Relaxed point defects in MoGe2 (Pnma)

Each is one defect in a periodic cell, named by the atoms that it adds and removes. Nearby atoms may have rearranged, and its site needn't be the most stable one. Unless it was free, the lattice is the bulk crystal's, which may come from another functional.

Bi in place of one Mo atom (BiGe32Mo15), relaxed in PBEsol:
48
Lattice="-6.3191 -6.8715 0 6.3191 -6.8715 0 6.3191 0 8.5482" pbc="T T T"
Ge -2.255 -6.013 0.342
Ge 3.99 -9.485 0.363
Ge -2.329 -9.412 0.363
Ge 4.029 -6.013 0.371
Ge -0.559 -11.019 1.094
Ge 5.76 -7.878 1.094
Ge -0.367 -7.727 1.135
Ge -0.367 -4.298 1.135
Mo 1.588 -9.464 1.44
Mo 1.588 -2.561 1.44
Bi 1.394 -12.884 1.5
Mo 1.602 -6.013 1.451
Mo 4.75 -9.459 2.837
Mo -1.569 -9.437 2.837
Mo -1.516 -6.013 2.839
Mo 4.703 -6.013 2.851
Ge 2.756 -7.745 3.147
Ge 2.756 -4.28 3.147
Ge 2.869 -11.11 3.261
Ge 2.869 -0.915 3.261
Ge 0.857 -9.46 3.903
Ge 0.867 -6.013 3.893
Ge 0.857 -2.565 3.903
Ge 7.066 -6.013 4.111
Ge 5.492 -11.167 4.649
Ge 5.431 -7.761 4.639
Ge -0.827 -7.73 4.649
Ge 5.431 -4.264 4.639
Ge 3.579 -12.884 5.418
Ge 3.566 -9.455 5.424
Ge 3.562 -6.013 5.399
Ge 3.566 -2.57 5.424
Mo 1.59 -7.744 5.701
Mo 7.916 -7.736 5.73
Mo 1.59 -4.281 5.701
Mo 7.916 -4.289 5.73
Mo 4.742 -11.149 7.108
Mo 4.763 -7.738 7.087
Mo 4.763 -4.287 7.087
Mo 4.742 -0.876 7.108
Ge 0.32 -6.013 7.166
Ge 6.723 -9.427 7.407
Ge 6.73 -6.013 7.43
Ge 6.723 -2.598 7.407
Ge 2.365 -7.789 8.08
Ge 2.365 -4.236 8.08
Ge 8.634 -7.728 8.188
Ge 8.634 -4.297 8.188

Bi in place of one Ge atom (BiGe31Mo16), relaxed in PBEsol:
48
Lattice="-6.3191 -6.8715 0 6.3191 -6.8715 0 6.3191 0 8.5482" pbc="T T T"
Ge 4.021 -6.013 0.35
Ge 4.038 -9.471 0.375
Ge -2.281 -9.426 0.375
Ge -2.34 -6.013 0.361
Ge -0.393 -11.171 1.132
Ge 5.926 -7.725 1.132
Ge -0.394 -7.753 1.212
Ge -0.394 -4.272 1.212
Mo 1.576 -12.884 1.46
Mo 1.579 -9.449 1.46
Mo 1.6 -6.013 1.472
Mo 1.579 -2.576 1.46
Mo -1.579 -9.455 2.822
Mo 4.74 -9.441 2.822
Mo -1.581 -6.013 2.815
Mo 4.745 -6.013 2.818
Ge 2.766 -11.161 3.135
Ge 2.77 -7.727 3.143
Ge 2.77 -4.298 3.143
Ge 2.766 -0.864 3.135
Ge 0.856 -9.437 3.91
Ge 0.858 -6.013 3.925
Ge 7.188 -6.013 3.917
Ge 0.856 -2.588 3.91
Ge 5.463 -11.166 4.629
Ge -0.857 -7.73 4.629
Ge 5.465 -7.732 4.623
Ge 5.465 -4.293 4.623
Ge 3.565 -12.884 5.399
Ge 3.558 -9.443 5.374
Ge 3.528 -6.013 5.395
Ge 3.558 -2.582 5.374
Mo 7.936 -7.778 5.695
Mo 1.571 -7.734 5.729
Mo 1.571 -4.291 5.729
Mo 7.936 -4.247 5.695
Mo 4.737 -11.159 7.087
Mo 4.663 -7.778 7.072
Mo 4.663 -4.247 7.072
Mo 4.737 -0.866 7.087
Ge 6.7 -9.455 7.412
Ge 0.385 -6.013 7.407
Bi 6.698 -6.013 7.415
Ge 6.7 -2.57 7.412
Ge 8.69 -7.8 8.205
Ge 2.279 -7.736 8.195
Ge 2.279 -4.289 8.195
Ge 8.69 -4.225 8.205
